Relaxed structures from a DFT study of Sb on Si's site next to a vacancy of Si in Si (Fd-3m)

They can include metastable forms, forms that only their symmetry keeps from distorting, and reference structures, such as a clean host or a free molecule. Many lattices were held, and may come from another functional. Learned potentials proposed many of the starting structures, and made any amorphous part.

A supercell with the defect (1 Sb and 214 Si atoms, charge -1), relaxed in r2SCAN:
215
Lattice="16.3327 0 0 0 0 16.3327 0 -16.3327 0" pbc="T T T"
Si 0.77 -15.775 0.562
Si 14.323 -12.984 0.649
Si 14.405 -2.113 0.566
Si 6.125 -15.653 0.68
Si 11.619 -15.684 0.652
Si 3.421 -12.911 0.684
Si 8.868 -12.945 0.674
Si 0.682 -10.213 0.677
Si 6.136 -10.207 0.683
Si 11.585 -10.23 0.673
Si 3.403 -7.486 0.686
Si 8.847 -7.498 0.683
Si 14.292 -7.485 0.68
Si 0.688 -4.779 0.718
Si 6.127 -4.765 0.687
Si 11.55 -4.782 0.684
Si 3.424 -2.051 0.72
Si 8.852 -2.043 0.678
Si 15.702 -14.392 1.943
Si 13.023 -0.731 1.949
Si 4.772 -14.287 2.044
Si 10.244 -14.315 2.018
Si 2.047 -11.569 2.041
Si 7.503 -11.577 2.035
Si 12.955 -11.607 2.016
Si 10.218 -8.864 2.034
Si 15.654 -8.851 2.038
Si 4.77 -8.848 2.043
Si 7.489 -6.132 2.043
Si 12.928 -6.131 2.044
Si 10.209 -3.408 2.042
Si 7.491 -0.682 2.039
Si 2.046 -6.143 2.06
Si 4.786 -3.408 2.062
Si 15.639 -3.435 2.059
Si 2.081 -0.67 2.063
Si 8.868 -15.66 3.389
Si 14.319 -15.683 3.353
Si 3.424 -15.646 3.425
Si 0.687 -12.982 3.352
Si 6.138 -12.932 3.401
Si 11.584 -12.945 3.388
Si 3.404 -10.206 3.409
Si 8.854 -10.215 3.401
Si 14.298 -10.231 3.387
Si 0.68 -7.498 3.414
Si 6.124 -7.485 3.41
Si 11.571 -7.499 3.4
Si 3.406 -4.767 3.41
Si 8.846 -4.766 3.408
Si 14.288 -4.782 3.422
Si 0.686 -2.048 3.389
Si 6.138 -2.042 3.416
Si 11.615 -2.046 3.356
Si 12.953 -14.315 4.728
Si 15.665 -11.598 4.734
Si 10.235 -0.695 4.737
Si 2.048 -14.289 4.765
Si 7.502 -14.298 4.755
Si 4.772 -11.569 4.763
Si 10.219 -11.579 4.753
Si 12.937 -8.864 4.754
Si 2.044 -8.848 4.775
Si 7.49 -8.85 4.763
Si 4.762 -6.123 4.776
Si 10.21 -6.132 4.762
Si 15.652 -6.136 4.775
Si 2.041 -3.402 4.764
Si 7.489 -3.405 4.775
Si 12.929 -3.408 4.763
Si 4.777 -0.68 4.777
Si 15.662 -0.69 4.753
Si 0.682 -15.655 6.121
Si 11.582 -15.66 6.104
Si 6.137 -15.65 6.127
Si 3.404 -12.923 6.128
Si 8.853 -12.932 6.118
Si 14.297 -12.945 6.104
Si 0.679 -10.215 6.118
Si 6.125 -10.205 6.128
Si 11.571 -10.215 6.118
Si 3.396 -7.477 6.141
Si 8.844 -7.486 6.128
Si 14.289 -7.498 6.125
Si 0.679 -4.762 6.13
Si 6.116 -4.757 6.141
Si 11.563 -4.766 6.126
Si 3.4 -2.04 6.13
Si 8.853 -2.038 6.118
Si 14.294 -2.043 6.12
Si 4.77 -14.289 7.484
Si 10.216 -14.298 7.47
Si 15.654 -14.293 7.481
Si 2.044 -11.556 7.485
Si 7.489 -11.569 7.482
Si 12.937 -11.577 7.469
Si 10.208 -8.85 7.482
Si 4.762 -8.84 7.492
Si 15.654 -8.84 7.492
Si 2.035 -6.11 7.507
Si 7.48 -6.122 7.492
Si 12.928 -6.132 7.483
Si 4.751 -3.395 7.507
Si 10.196 -3.405 7.483
Si 15.651 -3.399 7.49
Si 2.039 -0.679 7.49
Si 7.48 -0.684 7.492
Si 12.933 -0.682 7.481
Si 14.292 -15.653 8.847
Si 3.404 -15.647 8.847
Si 8.844 -15.65 8.835
Si 0.681 -12.919 8.835
Si 6.123 -12.922 8.848
Si 11.57 -12.932 8.834
Si 8.843 -10.205 8.847
Si 14.289 -10.207 8.836
Si 11.561 -7.485 8.848
Si 14.285 -4.765 8.845
Si 11.556 -2.042 8.834
Si 3.396 -10.191 8.857
Si 0.668 -7.456 8.876
Si 6.114 -7.475 8.858
Si 8.831 -4.757 8.855
Si 3.379 -4.739 8.882
Si 0.671 -2.032 8.857
Si 6.098 -2.027 8.874
Si 2.045 -14.273 10.188
Si 7.487 -14.289 10.202
Si 12.927 -14.287 10.2
Si 4.762 -11.556 10.21
Si 10.209 -11.569 10.2
Si 15.653 -11.557 10.196
Si 2.035 -8.824 10.224
Si 7.479 -8.84 10.21
Si 12.929 -8.848 10.202
Si 4.749 -6.109 10.222
Si 10.195 -6.123 10.209
Si 7.465 -3.395 10.221
Si 12.909 -3.408 10.185
Si 10.195 -0.68 10.195
Si 15.647 -0.674 10.221
Si 15.645 -6.073 10.258
Si 2.013 -3.371 10.258
Si 4.717 -0.676 10.254
Si 11.547 -15.647 11.548
Si 14.252 -2.052 11.547
Si 0.694 -15.62 11.552
Si 6.124 -15.647 11.568
Si 3.405 -12.924 11.566
Si 8.844 -12.923 11.567
Si 14.287 -12.911 11.55
Si 0.679 -10.203 11.572
Si 6.115 -10.191 11.576
Si 11.563 -10.206 11.568
Si 8.83 -7.477 11.576
Si 14.286 -7.486 11.569
Si 3.378 -7.447 11.594
Si 11.562 -4.768 11.566
Si 6.089 -4.739 11.592
Si 8.842 -2.04 11.571
Si 0.631 -4.662 11.668
Si 3.31 -1.991 11.662
Si 4.783 -14.273 12.926
Si 10.206 -14.29 12.924
Si 15.645 -14.275 12.893
Si 2.041 -11.569 12.931
Si 7.486 -11.556 12.928
Si 12.93 -11.569 12.924
Si 4.748 -8.824 12.937
Si 10.197 -8.848 12.927
Si 15.651 -8.842 12.933
Si 7.465 -6.11 12.936
Si 12.912 -6.143 12.926
Si 10.208 -3.402 12.931
Si 7.481 -0.679 12.932
Si 12.908 -0.671 12.891
Si 2.01 -6.071 12.961
Si 4.714 -3.371 12.958
Si 15.563 -3.28 13.048
Si 1.928 -0.609 13.044
Si 14.41 -15.775 14.201
Si 8.851 -15.655 14.29
Si 3.42 -15.62 14.278
Si 11.62 -12.982 14.284
Si 0.686 -12.946 14.286
Si 6.136 -12.919 14.291
Si 3.4 -10.203 14.293
Si 8.854 -10.215 14.292
Si 14.294 -10.213 14.29
Si 0.67 -7.475 14.301
Si 6.095 -7.456 14.304
Si 11.557 -7.498 14.292
Si 8.842 -4.762 14.293
Si 14.254 -4.779 14.284
Si 3.304 -4.662 14.341
Si 6.115 -2.032 14.301
Si 11.582 -2.048 14.286
Sb 0 -1.361 14.971
Si 13.029 -14.393 15.603
Si 10.238 -11.599 15.639
Si 15.663 -11.58 15.642
Si 12.933 -8.851 15.65
Si 10.218 -0.69 15.642
Si 2.079 -14.275 15.66
Si 7.491 -14.293 15.65
Si 4.776 -11.557 15.651
Si 2.039 -8.842 15.653
Si 7.479 -8.84 15.651
Si 4.713 -6.073 15.659
Si 10.196 -6.136 15.652
Si 15.647 -6.109 15.658
Si 7.482 -3.399 15.653
Si 12.913 -3.435 15.665
Si 1.923 -3.28 15.742
Si 4.75 -0.674 15.657
